Relaxed surfaces of Ta3GeN (Cmcm)

Miller indices refer to the conventional cell with roughly a = 3.4 Å, b = 10.6 Å, c = 8.2 Å. A slab's termination, or an adsorbate's site, needn't be the most stable one. Unless it was free, the lattice is the bulk crystal's, which may come from another functional.

A (130) slab (8 Ge, 8 N and 24 Ta atoms), relaxed in r2SCAN:
40
Lattice="7.2382 0 0 0 8.1753 0 0 0 23.2697" pbc="T T F"
Ge 1.96 6.131 7.309
N 4.922 0.039 7.937
Ge 0.722 2.044 7.923
N 4.922 4.049 7.937
Ta 4.572 6.131 7.94
Ta 7.023 4.55 7.957
Ta 7.023 7.713 7.957
Ta 2.832 0.455 8.346
Ta 2.832 3.633 8.346
Ta 5.352 2.044 8.459
Ge 6.824 6.131 9.918
Ta 2.208 6.131 10.034
Ta 4.743 4.497 10.245
Ta 4.743 7.766 10.245
N 2.581 0.001 10.484
N 2.581 4.087 10.484
Ta 0.463 0.455 10.557
Ta 0.463 3.633 10.557
Ta 3.02 2.044 10.828
Ge 5.653 2.044 10.988
Ge 4.54 6.131 12.282
Ta 7.173 6.131 12.441
Ta 2.492 4.543 12.713
Ta 2.492 7.72 12.713
N 0.374 -0.001 12.786
N 0.374 4.088 12.786
Ta 5.45 0.41 13.025
Ta 5.45 3.678 13.025
Ta 0.746 2.044 13.236
Ge 3.369 2.044 13.352
Ta 4.841 6.131 14.81
Ta 0.122 4.542 14.924
Ta 0.122 7.721 14.924
Ta 3.17 0.462 15.313
Ta 5.621 2.044 15.33
Ta 3.17 3.626 15.313
N 5.271 4.127 15.332
Ge 2.233 6.131 15.347
N 5.271 8.136 15.332
Ge 0.994 2.044 15.961

A (130) slab with H added as an adsorbate (8 Ge, 1 H, 8 N and 24 Ta atoms), relaxed in r2SCAN with the first 20 atoms held:
41
Lattice="7.2382 0 0 0 8.1753 0 0 0 23.2697" pbc="T T F"
Ge 1.96 6.131 6.059
N 4.922 0.039 6.687
Ge 0.722 2.044 6.673
N 4.922 4.049 6.687
Ta 7.023 4.55 6.707
Ta 4.572 6.131 6.69
Ta 7.023 7.713 6.707
Ta 2.832 0.455 7.096
Ta 2.832 3.633 7.096
Ta 5.352 2.044 7.209
Ge 6.824 6.131 8.668
Ta 2.208 6.131 8.784
Ta 4.743 4.497 8.995
Ta 4.743 7.766 8.995
N 2.581 0.001 9.234
N 2.581 4.087 9.234
Ta 0.463 0.455 9.307
Ta 0.463 3.633 9.307
Ta 3.02 2.044 9.578
Ge 5.653 2.044 9.738
Ge 4.539 6.132 11.031
Ta 7.169 6.132 11.183
N 0.372 4.095 11.539
Ta 2.484 4.545 11.47
Ta 2.484 7.719 11.47
N 0.372 8.169 11.539
Ta 5.449 0.417 11.784
Ta 5.449 3.672 11.783
Ta 0.736 2.044 11.96
Ge 3.355 2.044 12.11
Ta 4.834 6.133 13.554
Ta 0.131 4.543 13.673
Ta 0.132 7.723 13.673
Ta 3.177 0.445 14.082
Ta 5.625 2.045 14.098
Ta 3.177 3.645 14.081
N 5.287 4.142 14.06
Ge 2.237 6.133 14.107
N 5.287 8.124 14.059
Ge 0.953 2.045 14.705
H 3.895 2.046 15.088

A (130) slab with H added as an adsorbate (8 Ge, 1 H, 8 N and 24 Ta atoms), relaxed in r2SCAN with the first 20 atoms held:
41
Lattice="7.2382 0 0 0 8.1753 0 0 0 23.2697" pbc="T T F"
Ge 1.96 6.131 6.059
N 4.922 0.039 6.687
Ge 0.722 2.044 6.673
N 4.922 4.049 6.687
Ta 7.023 4.55 6.707
Ta 4.572 6.131 6.69
Ta 7.023 7.713 6.707
Ta 2.832 0.455 7.096
Ta 2.832 3.633 7.096
Ta 5.352 2.044 7.209
Ge 6.824 6.131 8.668
Ta 2.208 6.131 8.784
Ta 4.743 4.497 8.995
Ta 4.743 7.766 8.995
N 2.581 0.001 9.234
N 2.581 4.087 9.234
Ta 0.463 0.455 9.307
Ta 0.463 3.633 9.307
Ta 3.02 2.044 9.578
Ge 5.653 2.044 9.738
Ge 4.545 6.131 11.049
Ta 7.179 6.131 11.193
Ta 2.489 4.536 11.457
Ta 2.489 7.727 11.457
N 0.381 4.093 11.552
N 0.381 8.17 11.552
Ta 5.472 0.406 11.778
Ta 5.472 3.682 11.778
Ta 0.76 2.044 11.994
Ge 3.379 2.044 12.09
Ta 4.871 6.131 13.584
Ta 0.144 4.553 13.701
Ta 0.144 7.71 13.701
Ta 3.163 0.465 14.05
Ta 3.163 3.622 14.05
N 5.252 4.09 14.037
N 5.252 8.173 14.037
Ta 5.661 2.044 14.076
Ge 2.29 6.131 14.077
Ge 1.003 2.044 14.743
H 6.668 6.131 14.698

A (130) slab with H added as an adsorbate (8 Ge, 1 H, 8 N and 24 Ta atoms), relaxed in r2SCAN with the first 20 atoms held:
41
Lattice="7.2382 0 0 0 8.1753 0 0 0 23.2697" pbc="T T F"
Ge 1.96 6.131 6.059
N 4.922 0.039 6.687
Ge 0.722 2.044 6.673
N 4.922 4.049 6.687
Ta 7.023 4.55 6.707
Ta 4.572 6.131 6.69
Ta 7.023 7.713 6.707
Ta 2.832 0.455 7.096
Ta 2.832 3.633 7.096
Ta 5.352 2.044 7.209
Ge 6.824 6.131 8.668
Ta 2.208 6.131 8.784
Ta 4.743 4.497 8.995
Ta 4.743 7.766 8.995
N 2.581 0.001 9.234
N 2.581 4.087 9.234
Ta 0.463 0.455 9.307
Ta 0.463 3.633 9.307
Ta 3.02 2.044 9.578
Ge 5.653 2.044 9.738
Ge 4.547 6.128 11.03
Ta 7.182 6.134 11.198
Ta 2.5 7.713 11.408
N 0.374 0.002 11.542
N 0.382 4.086 11.534
Ta 2.502 4.538 11.461
Ta 5.433 0.408 11.772
Ta 5.453 3.675 11.778
Ta 0.765 2.043 11.993
Ge 3.369 2.022 12.12
Ta 4.871 6.143 13.552
Ta 0.142 4.548 13.675
Ta 0.147 7.749 13.672
Ta 5.641 2.062 14.082
Ta 3.181 3.633 14.059
N 5.283 4.143 14.091
Ge 2.252 6.153 14.062
N 5.32 8.146 14.069
Ta 3.204 0.481 14.214
Ge 1 2.068 14.72
H 3.227 8.156 15.936

A (130) slab with N added as an adsorbate (8 Ge, 9 N and 24 Ta atoms), relaxed in r2SCAN with the first 20 atoms held:
41
Lattice="7.2382 0 0 0 8.1753 0 0 0 23.2697" pbc="T T F"
Ge 1.96 6.131 6.059
N 4.922 0.039 6.687
Ge 0.722 2.044 6.673
N 4.922 4.049 6.687
Ta 7.023 4.55 6.707
Ta 4.572 6.131 6.69
Ta 7.023 7.713 6.707
Ta 2.832 0.455 7.096
Ta 2.832 3.633 7.096
Ta 5.352 2.044 7.209
Ge 6.824 6.131 8.668
Ta 2.208 6.131 8.784
Ta 4.743 4.497 8.995
Ta 4.743 7.766 8.995
N 2.581 0.001 9.234
N 2.581 4.087 9.234
Ta 0.463 0.455 9.307
Ta 0.463 3.633 9.307
Ta 3.02 2.044 9.578
Ge 5.653 2.044 9.738
Ge 4.533 6.131 11.065
Ta 7.17 6.131 11.222
N 0.39 0.002 11.53
N 0.39 4.086 11.53
Ta 2.487 4.524 11.451
Ta 2.487 7.739 11.451
Ta 5.485 0.403 11.786
Ta 5.485 3.685 11.786
Ta 0.74 2.044 12.005
Ge 3.372 2.044 12.078
Ta 4.979 6.131 13.668
Ta 0.189 4.577 13.803
Ta 0.189 7.686 13.803
N 5.238 0.063 14.04
N 5.238 4.025 14.04
Ge 2.364 6.131 14
Ta 3.175 0.482 14.05
Ta 5.726 2.044 14.137
Ta 3.175 3.606 14.05
Ge 1.041 2.044 14.757
N 6.656 6.131 14.826

A (130) slab with N added as an adsorbate (8 Ge, 9 N and 24 Ta atoms), relaxed in r2SCAN with the first 20 atoms held:
41
Lattice="7.2382 0 0 0 8.1753 0 0 0 23.2697" pbc="T T F"
Ge 1.96 6.131 6.059
N 4.922 0.039 6.687
Ge 0.722 2.044 6.673
N 4.922 4.049 6.687
Ta 7.023 4.55 6.707
Ta 4.572 6.131 6.69
Ta 7.023 7.713 6.707
Ta 2.832 0.455 7.096
Ta 2.832 3.633 7.096
Ta 5.352 2.044 7.209
Ge 6.824 6.131 8.668
Ta 2.208 6.131 8.784
Ta 4.743 4.497 8.995
Ta 4.743 7.766 8.995
N 2.581 0.001 9.234
N 2.581 4.087 9.234
Ta 0.463 0.455 9.307
Ta 0.463 3.633 9.307
Ta 3.02 2.044 9.578
Ge 5.653 2.044 9.738
Ge 4.525 6.132 11.028
Ta 7.153 6.132 11.166
Ta 2.48 4.54 11.431
Ta 2.48 7.723 11.431
N 0.351 4.104 11.555
N 0.351 8.159 11.555
Ta 5.419 0.422 11.784
Ta 5.419 3.666 11.784
Ta 0.695 2.044 11.934
Ge 3.309 2.044 12.122
Ta 4.914 6.132 13.533
Ta 0.24 4.562 13.666
Ta 0.24 7.702 13.666
N 5.41 4.151 14.01
N 5.41 8.112 14.01
Ta 3.257 0.489 14.158
Ta 5.718 2.044 14.197
Ta 3.257 3.599 14.158
Ge 2.346 6.132 14.192
Ge 1.003 2.044 14.689
N 4.036 2.044 15.243
